Relaxed structures: Fm-3m Cu(110) on C2/m AlNbO4(001)

5 cells of Cu(110) on 2 of AlNbO4(001), with [1-1-1] along [1-10]; the film is strained by +2.7% and −1.7% in the plane and +0.1% along its normal. The learned potential PET-MAD placed the film on the substrate, for up to three pairs of terminations. DFT then relaxed up to 6 Å on each side of the interface, with the rest of the substrate held and the rest of the film rigid, and the same atoms of each slab alone.

The interface (Al12Cu50Nb12O48), relaxed in r2SCAN+rVV10:
122
Lattice="1.8774 6.0536 0 -7.5097 0 0 0 0 43.2" pbc="T T F"
O -5.633 2.042 6.583
O -1.878 2.042 6.583
O -3.755 4.274 6.717
O 0 4.274 6.717
O -5.632 5.829 6.84
O -1.877 5.829 6.84
Al -5.632 3.841 6.964
Al -1.877 3.841 6.964
Nb -5.633 0.303 7.23
Nb -1.878 0.303 7.23
O -5.633 3.739 8.754
O -1.879 3.739 8.754
O -5.634 0.436 9.019
O -1.879 0.436 9.019
Nb -5.635 3.883 10.536
Nb -1.88 3.883 10.536
O -3.756 4.408 10.735
O -0.002 4.408 10.735
Al -5.632 0.291 10.87
Al -1.877 0.291 10.87
O -5.633 2.115 11.124
O -1.879 2.115 11.124
O -5.632 6.001 11.093
O -1.877 6.001 11.093
O -5.632 4.049 12.819
O -1.877 4.049 12.819
O -5.632 0.173 12.85
O -1.877 0.173 12.85
Al -5.632 5.876 13.061
Al -1.877 5.876 13.061
O -3.755 1.758 13.229
O 0 1.758 13.229
Nb -5.632 2.283 13.435
Nb -1.877 2.283 13.435
O -5.632 5.721 14.887
O -1.877 5.721 14.887
O -5.632 2.424 15.223
O -1.877 2.424 15.223
Nb -5.632 5.863 16.674
Nb -1.877 5.863 16.674
O -5.632 0.335 16.881
O -1.877 0.335 16.881
Al -5.632 2.27 17.049
Al -1.877 2.27 17.049
O -3.755 1.919 17.259
O 0 1.919 17.259
O -5.632 4.097 17.291
O -1.877 4.097 17.291
O -5.631 2.149 19.02
O -1.879 2.149 19.014
O -5.631 6.03 18.965
O -1.881 6.032 18.976
Al -3.754 1.8 19.25
Al 0 1.8 19.229
O -3.758 3.732 19.398
O 0 3.735 19.374
Nb -5.635 4.264 19.581
Nb -1.877 4.261 19.575
O -3.736 1.636 21.096
O -0.003 1.635 21.058
O -5.658 4.44 21.366
O -1.867 4.404 21.359
Nb 0.005 1.788 22.849
Nb -3.751 1.75 22.895
O -5.615 2.317 23.09
O -1.875 2.334 23.123
Al -5.625 4.277 23.165
Al -1.889 4.25 23.155
O -3.756 3.919 23.394
O 0.016 3.855 23.409
O -7.465 0.039 23.526
O -1.76 6.032 23.5
Cu -6.893 0.684 25.502
Cu -0.07 3.258 25.49
Cu -4.16 4.316 25.514
Cu -0.876 5.717 25.517
Cu -3.434 2.005 25.752
Cu -4.809 0.159 26.732
Cu -1.349 1.412 26.733
Cu -5.573 2.542 26.685
Cu -2.094 3.838 26.731
Cu 1.235 4.987 26.7
Cu -6.837 0.753 27.979
Cu -0.069 3.194 27.977
Cu -4.219 4.375 27.951
Cu -0.806 5.638 27.961
Cu -3.456 1.98 28.092
Cu -4.774 0.147 29.248
Cu -2.132 3.802 29.246
Cu 1.24 5.001 29.24
Cu -1.374 1.375 29.262
Cu -5.531 2.578 29.251
Cu -6.83 0.758 30.488
Cu -3.454 1.973 30.524
Cu -0.074 3.19 30.489
Cu -4.206 4.39 30.48
Cu -0.824 5.608 30.482
Cu -4.767 0.157 31.757
Cu -1.387 1.367 31.757
Cu -5.518 2.578 31.757
Cu -2.139 3.789 31.757
Cu 1.241 4.999 31.757
Cu -6.832 0.762 32.995
Cu -3.453 1.972 32.995
Cu -0.074 3.183 32.995
Cu -4.204 4.394 32.995
Cu -0.825 5.604 32.995
Cu -4.767 0.158 34.229
Cu -1.388 1.369 34.229
Cu -5.518 2.579 34.229
Cu -2.139 3.79 34.229
Cu 1.24 5.001 34.229
Cu -6.834 0.759 35.525
Cu -3.454 1.97 35.525
Cu -0.075 3.181 35.525
Cu -4.205 4.391 35.525
Cu -0.826 5.602 35.525
Cu -4.769 0.153 36.657
Cu -1.39 1.363 36.657
Cu -5.52 2.574 36.657
Cu -2.141 3.785 36.657
Cu 1.239 4.995 36.657

The strained slab of Fm-3m Cu(110) alone (Cu50), relaxed in r2SCAN+rVV10:
50
Lattice="1.8774 6.0536 0 -7.5097 0 0 0 0 25.6" pbc="T T F"
Cu -6.833 0.751 7.237
Cu -3.453 1.962 7.237
Cu -0.074 3.173 7.237
Cu -4.204 4.384 7.237
Cu -0.825 5.594 7.237
Cu -4.767 0.146 8.365
Cu -1.388 1.357 8.365
Cu -5.518 2.568 8.365
Cu -2.139 3.779 8.365
Cu 1.24 4.989 8.365
Cu -6.832 0.752 9.671
Cu -3.453 1.963 9.671
Cu -0.073 3.174 9.671
Cu -4.204 4.384 9.671
Cu -0.825 5.595 9.671
Cu -4.767 0.147 10.909
Cu -1.388 1.358 10.909
Cu -5.518 2.568 10.909
Cu -2.139 3.779 10.909
Cu 1.241 4.99 10.909
Cu -6.832 0.752 12.167
Cu -3.453 1.963 12.167
Cu -0.073 3.174 12.167
Cu -4.204 4.384 12.167
Cu -0.824 5.595 12.167
Cu -4.767 0.147 13.423
Cu -1.387 1.357 13.423
Cu -5.518 2.568 13.423
Cu -2.138 3.779 13.423
Cu 1.241 4.99 13.423
Cu -6.832 0.752 14.661
Cu -3.453 1.962 14.661
Cu -0.073 3.173 14.661
Cu -4.204 4.384 14.661
Cu -0.824 5.595 14.661
Cu -4.767 0.148 15.895
Cu -1.388 1.359 15.895
Cu -5.518 2.569 15.895
Cu -2.139 3.78 15.895
Cu 1.241 4.991 15.895
Cu -6.834 0.749 17.191
Cu -3.454 1.96 17.191
Cu -0.075 3.171 17.191
Cu -4.205 4.382 17.191
Cu -0.826 5.592 17.191
Cu -4.769 0.143 18.322
Cu -1.389 1.354 18.322
Cu -5.52 2.564 18.322
Cu -2.14 3.775 18.322
Cu 1.239 4.986 18.322
